Relaxed structures: I4/mmm TiAl3(001) on I-42d CuGaS2(110)

8 cells of TiAl3(001) on 3 of CuGaS2(110), with [010] along [1-10]; the film is strained by +2.8% and −1.7% in the plane and +0.0% along its normal. The learned potential PET-MAD placed the film on the substrate, for up to three pairs of terminations. DFT then relaxed up to 6 Å on each side of the interface, with the rest of the substrate held and the rest of the film rigid, and the same atoms of each slab alone.

The interface (72 Al, 36 Cu, 36 Ga, 72 S and 24 Ti atoms), relaxed in r2SCAN+rVV10:
240
Lattice="4.3727 6.0972 0 -14.9392 6.0972 0 0 0 48" pbc="T T F"
S -3.189 2.336 7.164
S -11.691 8.434 7.164
S -5.254 8.434 7.164
S -7.486 5.406 7.489
S -1.048 5.406 7.489
S -9.55 11.504 7.489
Cu -7.807 3.237 8.018
Cu -1.369 3.237 8.018
Ga -12.011 6.47 8.009
Ga -5.573 6.471 8.009
Ga 0.864 6.471 8.009
Cu -9.871 9.334 8.018
Cu -4.084 2.87 9.186
Cu -12.586 8.968 9.186
Cu -6.149 8.968 9.186
S 0.088 2.283 9.396
S -10.68 5.25 9.364
S -4.242 5.25 9.364
S 2.195 5.25 9.364
Ga -8.563 6.092 9.361
Ga -2.126 6.092 9.361
Ga 4.312 6.092 9.361
S -8.414 8.38 9.396
S -1.976 8.38 9.396
S -3.174 2.287 11.23
Ga -7.451 3.061 11.24
Ga -1.013 3.061 11.24
S -7.455 5.346 11.247
S -1.018 5.346 11.247
Cu -11.732 6.092 11.226
Cu -5.294 6.093 11.226
Cu 1.143 6.093 11.226
S -11.676 8.384 11.23
S -5.239 8.384 11.23
Ga -9.515 9.158 11.24
S -9.52 11.443 11.247
Cu 0 0 13.116
S 0.029 2.285 13.118
Ga -4.251 3.049 13.116
Ga 2.186 3.049 13.116
S -10.657 5.336 13.115
S -4.219 5.337 13.115
S 2.218 5.337 13.115
Cu -8.502 6.097 13.116
Cu -2.065 6.097 13.116
S -8.472 8.382 13.118
S -2.035 8.382 13.118
Ga -6.316 9.146 13.116
S -3.187 2.288 14.994
Cu -7.47 3.049 14.992
Cu -1.032 3.049 14.992
S -7.44 5.334 14.99
S -1.003 5.334 14.99
Ga -11.721 6.097 14.992
Ga -5.283 6.097 14.992
Ga 1.154 6.097 14.992
S -11.689 8.385 14.994
S -5.252 8.385 14.994
Cu -9.534 9.146 14.992
S -9.505 11.431 14.99
Ga 0 0 16.868
S 0.031 2.288 16.866
Cu -4.251 3.049 16.868
Cu 2.186 3.049 16.868
S -10.659 5.334 16.87
S -4.221 5.334 16.87
S 2.216 5.334 16.87
Ga -8.502 6.097 16.868
Ga -2.065 6.097 16.868
S -8.47 8.385 16.866
S -2.033 8.385 16.866
Cu -6.316 9.146 16.868
S -3.189 2.285 18.742
Ga -7.47 3.049 18.744
Ga -1.032 3.049 18.744
S -7.438 5.337 18.745
S -1.001 5.337 18.745
Cu -11.721 6.097 18.744
Cu -5.283 6.097 18.744
Cu 1.154 6.097 18.744
S -11.691 8.382 18.742
S -5.254 8.382 18.742
Ga -9.534 9.146 18.744
S -9.503 11.434 18.745
Cu 0 0 20.619
S 0.029 2.285 20.621
Ga -4.251 3.049 20.619
Ga 2.186 3.049 20.619
S -10.657 5.336 20.618
S -4.219 5.337 20.618
S 2.218 5.337 20.618
Cu -8.502 6.097 20.619
Cu -2.065 6.097 20.619
S -8.472 8.382 20.621
S -2.035 8.382 20.621
Ga -6.316 9.146 20.619
S -3.187 2.288 22.497
Cu -7.47 3.049 22.495
Cu -1.032 3.049 22.495
S -7.44 5.334 22.494
S -1.003 5.334 22.494
Ga -11.721 6.097 22.495
Ga -5.283 6.097 22.495
Ga 1.154 6.097 22.495
S -11.689 8.385 22.497
S -5.252 8.385 22.497
Cu -9.534 9.146 22.495
S -9.505 11.431 22.494
Cu 2.154 3.08 24.316
S -10.655 5.317 24.343
S -4.194 5.309 24.347
S -8.462 8.399 24.328
S -2.022 8.357 24.337
Ga -0.025 0.018 24.362
S 0.036 2.3 24.384
Cu -4.267 3.046 24.358
S 2.197 5.341 24.402
Ga -8.501 6.106 24.385
Ga -2.029 6.068 24.419
Cu -6.305 9.135 24.382
S -3.151 2.202 26.133
Cu -11.81 6.152 26.115
Ga -9.617 9.194 26.136
Cu -5.291 6.074 26.181
S -5.235 8.336 26.223
S -11.747 8.421 26.213
Ga -3.112 9.131 26.187
Ga -1.034 2.994 26.29
S -7.439 5.319 26.262
S -0.996 5.302 26.349
S -9.58 11.485 26.292
Cu 1.195 6.026 26.382
S -8.364 8.283 27.803
S -10.674 5.334 27.88
S -4.295 5.2 28.002
S -1.951 8.327 27.977
Ga -3.964 2.841 28.194
Cu -8.53 6.037 28.209
Ga -6.21 9.137 28.151
Cu -2.137 5.988 28.299
S -0.307 2.419 28.435
Cu -10.337 11.991 28.425
S 1.984 5.532 28.517
Ga -12.129 8.688 28.452
Ti -1.772 3.523 30.218
Ti -10.305 5.043 30.168
Ti -4.837 5.79 30.218
Ti 0.448 6.632 30.221
Ti -8.11 8.13 30.183
Al -8.731 10.865 30.153
Al -1.284 0.885 30.34
Al 0.871 3.999 30.326
Ti -13.583 7.468 30.281
Ti -2.705 8.828 30.253
Ti -11.423 10.435 30.296
Al -7.594 5.447 30.388
Al -10.807 7.731 30.47
Al -5.398 8.456 30.466
Al -4.441 3.159 30.72
Al -2.169 6.172 30.661
Al -0.148 2.401 32.422
Al -8.702 3.928 32.428
Al 2.04 5.445 32.424
Al -11.953 6.182 32.38
Al -9.211 6.593 32.4
Al -6.529 6.96 32.436
Al -12.405 8.876 32.42
Al -9.705 9.314 32.378
Al -7.026 9.635 32.391
Al -10.235 11.944 32.404
Al -2.804 1.997 32.464
Al -6.051 4.322 32.475
Al -3.309 4.687 32.523
Al -0.613 5.042 32.483
Al -3.839 7.354 32.481
Al -1.143 7.712 32.527
Ti -1.235 0.87 34.536
Ti 0.952 3.918 34.54
Al -10.307 5.064 34.533
Ti -7.621 5.446 34.539
Al -13.49 7.342 34.54
Ti -10.803 7.732 34.518
Al -8.12 8.116 34.54
Ti -5.435 8.499 34.528
Al -11.297 10.401 34.537
Ti -8.61 10.774 34.532
Ti -4.423 3.158 34.56
Al -1.729 3.532 34.582
Al -4.935 5.831 34.583
Ti -2.24 6.208 34.571
Al 0.459 6.582 34.582
Al -2.746 8.88 34.586
Al -2.834 2.017 36.685
Al -0.143 2.394 36.665
Al -8.706 3.918 36.665
Al -6.022 4.303 36.685
Al -3.332 4.68 36.665
Al -0.647 5.065 36.685
Al 2.043 5.443 36.665
Al -11.895 6.205 36.665
Al -9.21 6.589 36.685
Al -6.52 6.967 36.665
Al -3.836 7.352 36.685
Al -1.145 7.729 36.665
Al -12.398 8.876 36.685
Al -9.708 9.253 36.665
Al -7.024 9.638 36.685
Al -10.212 11.925 36.685
Al -1.239 0.871 38.757
Al -4.427 3.157 38.757
Ti -1.738 3.536 38.82
Al 0.948 3.92 38.757
Ti -10.301 5.061 38.82
Al -7.615 5.444 38.757
Ti -4.926 5.823 38.82
Al -2.241 6.206 38.757
Ti 0.448 6.585 38.82
Ti -13.489 7.347 38.82
Al -10.803 7.73 38.757
Ti -8.115 8.109 38.82
Al -5.429 8.493 38.757
Ti -2.74 8.871 38.82
Ti -11.303 10.396 38.82
Al -8.617 10.779 38.757
Al -2.832 2.015 40.853
Al -0.146 2.398 40.854
Al -8.709 3.922 40.854
Al -6.02 4.301 40.853
Al -3.334 4.685 40.854
Al -0.646 5.063 40.853
Al 2.04 5.447 40.854
Al -11.897 6.209 40.854
Al -9.209 6.588 40.853
Al -6.522 6.971 40.854
Al -3.834 7.35 40.853
Al -1.148 7.733 40.854
Al -12.397 8.874 40.853
Al -9.711 9.258 40.854
Al -7.022 9.636 40.853
Al -10.21 11.923 40.853

The strained slab of I4/mmm TiAl3(001) alone (72 Al and 24 Ti atoms), relaxed in r2SCAN+rVV10:
96
Lattice="4.3727 6.0972 0 -14.9392 6.0972 0 0 0 24" pbc="T T F"
Al -1.233 0.869 6.668
Al -4.421 3.157 6.668
Al 0.954 3.918 6.667
Al -7.609 5.441 6.668
Al -2.235 6.203 6.668
Al -10.797 7.73 6.668
Al -5.422 8.492 6.667
Al -8.611 10.776 6.668
Ti -1.733 3.536 6.772
Ti -10.297 5.062 6.772
Ti -4.923 5.824 6.772
Ti 0.453 6.586 6.772
Ti -13.485 7.347 6.772
Ti -8.109 8.108 6.772
Ti -2.735 8.871 6.772
Ti -11.298 10.397 6.772
Al -0.14 2.393 8.841
Al -8.703 3.918 8.841
Al -3.328 4.68 8.841
Al 2.047 5.442 8.841
Al -11.891 6.204 8.841
Al -6.516 6.966 8.841
Al -1.142 7.729 8.841
Al -9.704 9.253 8.841
Al -2.827 2.013 8.856
Al -6.015 4.299 8.856
Al -0.641 5.061 8.856
Al -9.203 6.585 8.856
Al -3.829 7.348 8.856
Al -12.391 8.872 8.856
Al -7.017 9.634 8.856
Al -10.205 11.921 8.857
Ti -1.233 0.869 11.016
Ti -4.421 3.155 11.015
Al -1.734 3.537 10.968
Ti 0.954 3.918 11.015
Al -10.296 5.061 10.968
Ti -7.609 5.442 11.016
Al -4.922 5.823 10.968
Ti -2.235 6.204 11.016
Al 0.453 6.585 10.968
Al -13.485 7.347 10.968
Ti -10.797 7.728 11.015
Al -8.11 8.109 10.968
Ti -5.423 8.491 11.015
Al -2.735 8.872 10.968
Al -11.298 10.396 10.968
Ti -8.611 10.777 11.015
Al -2.829 2.015 13.142
Al -0.139 2.392 13.121
Al -8.701 3.916 13.121
Al -6.017 4.301 13.142
Al -3.327 4.678 13.121
Al -0.643 5.063 13.142
Al 2.048 5.441 13.121
Al -11.89 6.203 13.121
Al -9.205 6.588 13.142
Al -6.515 6.965 13.121
Al -3.831 7.35 13.142
Al -1.141 7.727 13.121
Al -12.394 8.874 13.142
Al -9.703 9.252 13.121
Al -7.019 9.636 13.142
Al -10.207 11.923 13.142
Al -1.234 0.869 15.214
Al -4.422 3.155 15.214
Al 0.953 3.918 15.214
Al -7.61 5.442 15.214
Al -2.236 6.204 15.214
Al -10.799 7.729 15.214
Al -5.424 8.491 15.214
Al -8.612 10.777 15.214
Ti -1.733 3.534 15.277
Ti -10.296 5.059 15.277
Ti -4.921 5.821 15.277
Ti 0.453 6.583 15.277
Ti -13.484 7.345 15.277
Ti -8.11 8.107 15.277
Ti -2.735 8.87 15.277
Ti -11.298 10.394 15.277
Al -2.827 2.013 17.31
Al -0.141 2.396 17.311
Al -8.704 3.921 17.311
Al -6.015 4.299 17.31
Al -3.329 4.683 17.311
Al -0.641 5.061 17.31
Al 2.045 5.445 17.311
Al -11.892 6.207 17.311
Al -9.204 6.586 17.31
Al -6.517 6.969 17.311
Al -3.829 7.348 17.31
Al -1.143 7.731 17.311
Al -12.392 8.872 17.31
Al -9.706 9.256 17.311
Al -7.017 9.634 17.31
Al -10.205 11.921 17.31

The interface (72 Al, 36 Cu, 36 Ga, 72 S and 24 Ti atoms), relaxed in r2SCAN+rVV10:
240
Lattice="4.3727 6.0972 0 -14.9392 6.0972 0 0 0 48" pbc="T T F"
S -3.189 2.336 7.129
S -11.691 8.434 7.129
S -5.254 8.434 7.129
S -7.486 5.406 7.453
S -1.048 5.406 7.453
S -9.55 11.504 7.453
Cu -7.807 3.237 7.982
Cu -1.369 3.237 7.982
Ga -12.011 6.47 7.974
Ga -5.573 6.471 7.974
Ga 0.864 6.471 7.974
Cu -9.871 9.334 7.982
Cu -4.084 2.87 9.15
Cu -12.586 8.968 9.15
Cu -6.149 8.968 9.15
S -10.68 5.25 9.328
S -4.242 5.25 9.328
S 2.195 5.25 9.328
Ga -8.563 6.092 9.326
Ga -2.126 6.092 9.326
Ga 4.312 6.092 9.326
S 0.088 2.283 9.361
S -8.414 8.38 9.361
S -1.976 8.38 9.361
S -3.174 2.287 11.195
Ga -7.451 3.061 11.205
Ga -1.013 3.061 11.205
S -7.455 5.346 11.212
S -1.018 5.346 11.212
Cu -11.732 6.092 11.19
Cu -5.294 6.093 11.19
Cu 1.143 6.093 11.19
S -11.676 8.384 11.195
S -5.239 8.384 11.195
Ga -9.515 9.158 11.205
S -9.52 11.443 11.212
Cu 0 0 13.081
S 0.029 2.285 13.083
Ga -4.251 3.049 13.081
Ga 2.186 3.049 13.081
S -10.657 5.336 13.079
S -4.219 5.337 13.079
S 2.218 5.337 13.079
Cu -8.502 6.097 13.081
Cu -2.065 6.097 13.081
S -8.472 8.382 13.083
S -2.035 8.382 13.083
Ga -6.316 9.146 13.081
S -3.187 2.288 14.959
Cu -7.47 3.049 14.957
Cu -1.032 3.049 14.957
S -7.44 5.334 14.955
S -1.003 5.334 14.955
Ga -11.721 6.097 14.957
Ga -5.283 6.097 14.957
Ga 1.154 6.097 14.957
S -11.689 8.385 14.959
S -5.252 8.385 14.959
Cu -9.534 9.146 14.957
S -9.505 11.431 14.955
Ga 0 0 16.832
S 0.031 2.288 16.831
Cu -4.251 3.049 16.832
Cu 2.186 3.049 16.832
S -10.659 5.334 16.834
S -4.221 5.334 16.834
S 2.216 5.334 16.834
Ga -8.502 6.097 16.832
Ga -2.065 6.097 16.832
S -8.47 8.385 16.831
S -2.033 8.385 16.831
Cu -6.316 9.146 16.832
S -3.189 2.285 18.707
Ga -7.47 3.049 18.708
Ga -1.032 3.049 18.708
S -7.438 5.337 18.71
S -1.001 5.337 18.71
Cu -11.721 6.097 18.708
Cu -5.283 6.097 18.708
Cu 1.154 6.097 18.708
S -11.691 8.382 18.707
S -5.254 8.382 18.707
Ga -9.534 9.146 18.708
S -9.503 11.434 18.71
Cu 0 0 20.584
S 0.029 2.285 20.586
Ga -4.251 3.049 20.584
Ga 2.186 3.049 20.584
S -10.657 5.336 20.582
S -4.219 5.337 20.582
S 2.218 5.337 20.582
Cu -8.502 6.097 20.584
Cu -2.065 6.097 20.584
S -8.472 8.382 20.586
S -2.035 8.382 20.586
Ga -6.316 9.146 20.584
S -3.187 2.288 22.462
Cu -7.47 3.049 22.46
Cu -1.032 3.049 22.46
S -7.44 5.334 22.458
S -1.003 5.334 22.458
Ga -11.721 6.097 22.46
Ga -5.283 6.097 22.46
Ga 1.154 6.097 22.46
S -11.689 8.385 22.462
S -5.252 8.385 22.462
Cu -9.534 9.146 22.46
S -9.505 11.431 22.458
S 0.025 2.265 24.289
Cu -4.234 3.047 24.322
Cu 2.132 3.073 24.263
S -10.648 5.337 24.347
S -4.182 5.309 24.3
S -8.485 8.401 24.341
S -2.003 8.42 24.312
Cu -6.346 9.172 24.316
S 2.214 5.323 24.354
Ga -8.497 6.12 24.353
Ga -2.037 6.126 24.356
Ga -10.561 12.175 24.359
S -3.132 2.204 26.101
Ga -1.048 3.057 26.125
Cu -5.309 6.132 26.065
S -11.844 8.199 26.071
S -5.15 8.384 26.08
Ga -9.751 9.047 26.134
Ga -7.428 3.155 26.175
S -9.524 11.346 26.243
S -0.993 5.341 26.255
S -7.465 5.449 26.307
Cu -11.672 5.885 26.347
Cu 1.205 6.007 26.333
S -1.79 8.453 27.91
S -0.045 2.264 28.031
Ga -3.914 3.131 28.04
S -4.288 5.426 27.986
S -8.914 8.435 28.105
Ga -12.625 8.714 28.139
S -10.692 4.874 28.207
S 2.241 5.212 28.188
Cu -2.1 6.162 28.158
Ga -5.687 8.711 28.263
Cu -10.437 12.028 28.255
Cu -7.699 6.533 28.456
Al -9.045 5.026 30.137
Al -6.383 5.343 30.246
Al -3.616 5.724 30.245
Al -9.576 7.687 30.246
Al -7.42 10.716 30.238
Al -5.924 2.558 30.29
Al -0.502 3.345 30.267
Al -0.969 5.981 30.327
Al 1.718 6.387 30.284
Al -12.316 7.291 30.32
Al -4.222 8.347 30.34
Al -10.061 10.393 30.307
Al -3.16 2.896 30.365
Al -6.862 7.894 30.386
Al -0.011 0.721 30.502
Al 2.207 3.823 30.474
Ti -7.471 3.784 32.231
Ti -10.658 6.115 32.218
Ti -8.453 9.146 32.238
Ti 1.081 2.272 32.339
Al -4.783 4.135 32.309
Ti -2.125 4.497 32.319
Ti -5.277 6.804 32.306
Ti 0.065 7.542 32.313
Al -5.766 9.52 32.312
Al -1.619 1.851 32.399
Al 0.556 4.917 32.38
Ti 3.259 5.293 32.386
Al -7.972 6.445 32.397
Al -2.594 7.182 32.375
Al -11.146 8.755 32.391
Al -13.354 5.705 32.457
Al -3.21 3.008 34.446
Al -9.079 4.916 34.444
Al -6.391 5.291 34.433
Al -9.561 7.586 34.439
Al -6.877 7.975 34.443
Al -4.198 8.348 34.437
Al -7.377 10.638 34.44
Al -0.006 0.729 34.484
Al -5.894 2.624 34.458
Al -0.512 3.393 34.473
Al 2.174 3.77 34.478
Al -3.713 5.675 34.454
Al -1.026 6.053 34.459
Al 1.659 6.426 34.476
Al -12.242 7.211 34.466
Al -10.063 10.257 34.477
Ti -1.604 1.867 36.569
Al 1.081 2.248 36.631
Al -7.482 3.772 36.631
Ti -4.792 4.153 36.569
Al -2.108 4.535 36.631
Ti 0.582 4.915 36.569
Al 3.267 5.297 36.631
Ti -13.355 5.677 36.569
Al -10.671 6.059 36.631
Ti -7.98 6.439 36.569
Al -5.296 6.821 36.631
Ti -2.606 7.202 36.569
Al 0.079 7.583 36.631
Ti -11.169 8.726 36.569
Al -8.484 9.107 36.631
Ti -5.794 9.488 36.569
Al -0.012 0.724 38.774
Al -5.888 2.629 38.761
Al -3.2 3.01 38.774
Al -0.513 3.391 38.761
Al 2.174 3.772 38.774
Al -9.076 4.916 38.761
Al -6.389 5.296 38.774
Al -3.701 5.678 38.761
Al -1.014 6.059 38.774
Al 1.673 6.44 38.761
Al -12.264 7.202 38.761
Al -9.577 7.583 38.774
Al -6.889 7.964 38.761
Al -4.202 8.345 38.774
Al -10.078 10.251 38.761
Al -7.39 10.632 38.774
Ti 1.079 2.244 40.809
Ti -7.484 3.768 40.809
Ti -2.109 4.53 40.809
Ti 3.265 5.293 40.809
Ti -10.672 6.055 40.809
Ti -5.297 6.817 40.809
Ti 0.077 7.579 40.809
Ti -8.486 9.104 40.809
Al -1.608 1.863 40.916
Al -4.796 4.149 40.916
Al 0.578 4.912 40.916
Al -13.359 5.674 40.916
Al -7.985 6.436 40.916
Al -2.61 7.198 40.916
Al -11.173 8.722 40.916
Al -5.798 9.484 40.916

The strained slab of I4/mmm TiAl3(001) alone (72 Al and 24 Ti atoms), relaxed in r2SCAN+rVV10:
96
Lattice="4.3727 6.0972 0 -14.9392 6.0972 0 0 0 24" pbc="T T F"
Al 0.005 0.72 6.705
Al -5.87 2.626 6.701
Al -3.183 3.007 6.705
Al -0.496 3.388 6.701
Al 2.191 3.769 6.705
Al -9.059 4.913 6.701
Al -6.371 5.293 6.705
Al -3.684 5.675 6.701
Al -0.997 6.056 6.705
Al 1.69 6.437 6.701
Al -12.247 7.199 6.701
Al -9.56 7.58 6.705
Al -6.872 7.961 6.701
Al -4.185 8.342 6.705
Al -10.061 10.248 6.701
Al -7.373 10.628 6.705
Ti 1.098 2.245 8.697
Ti -7.465 3.769 8.697
Ti -2.09 4.531 8.697
Ti 3.284 5.294 8.697
Ti -10.653 6.056 8.697
Ti -5.278 6.818 8.697
Ti 0.096 7.58 8.697
Ti -8.467 9.104 8.697
Al -1.589 1.864 8.802
Al -4.777 4.151 8.802
Al 0.597 4.913 8.802
Al -13.34 5.675 8.802
Al -7.966 6.437 8.802
Al -2.591 7.199 8.802
Al -11.154 8.723 8.802
Al -5.779 9.486 8.802
Al 0.005 0.721 10.85
Al -3.183 3.007 10.85
Al 2.191 3.769 10.85
Al -6.372 5.294 10.85
Al -0.997 6.056 10.85
Al -9.56 7.58 10.85
Al -4.185 8.342 10.85
Al -7.373 10.629 10.85
Al -5.87 2.627 10.859
Al -0.496 3.389 10.859
Al -9.059 4.913 10.859
Al -3.684 5.675 10.859
Al 1.691 6.437 10.859
Al -12.247 7.199 10.859
Al -6.872 7.962 10.859
Al -10.06 10.248 10.859
Ti -1.588 1.864 12.963
Al 1.097 2.246 13.025
Al -7.466 3.77 13.025
Ti -4.776 4.151 12.963
Al -2.092 4.532 13.025
Ti 0.598 4.913 12.963
Al 3.283 5.295 13.025
Ti -13.339 5.675 12.963
Al -10.654 6.057 13.025
Ti -7.964 6.437 12.963
Al -5.28 6.819 13.025
Ti -2.59 7.199 12.963
Al 0.095 7.581 13.025
Ti -11.153 8.724 12.963
Al -8.468 9.105 13.025
Ti -5.778 9.486 12.963
Al 0.004 0.722 15.168
Al -5.872 2.627 15.154
Al -3.184 3.008 15.168
Al -0.497 3.389 15.154
Al 2.19 3.77 15.168
Al -9.06 4.913 15.154
Al -6.373 5.294 15.168
Al -3.685 5.676 15.154
Al -0.998 6.057 15.168
Al 1.689 6.438 15.154
Al -12.248 7.2 15.154
Al -9.561 7.581 15.168
Al -6.873 7.962 15.154
Al -4.186 8.343 15.168
Al -10.062 10.249 15.154
Al -7.374 10.63 15.168
Ti 1.095 2.242 17.203
Ti -7.468 3.766 17.203
Ti -2.093 4.528 17.203
Ti 3.281 5.291 17.203
Ti -10.656 6.053 17.203
Ti -5.281 6.815 17.203
Ti 0.093 7.577 17.203
Ti -8.47 9.101 17.203
Al -1.592 1.861 17.31
Al -4.78 4.147 17.31
Al 0.594 4.909 17.31
Al -13.343 5.671 17.31
Al -7.969 6.434 17.31
Al -2.594 7.196 17.31
Al -11.157 8.72 17.31
Al -5.782 9.482 17.31
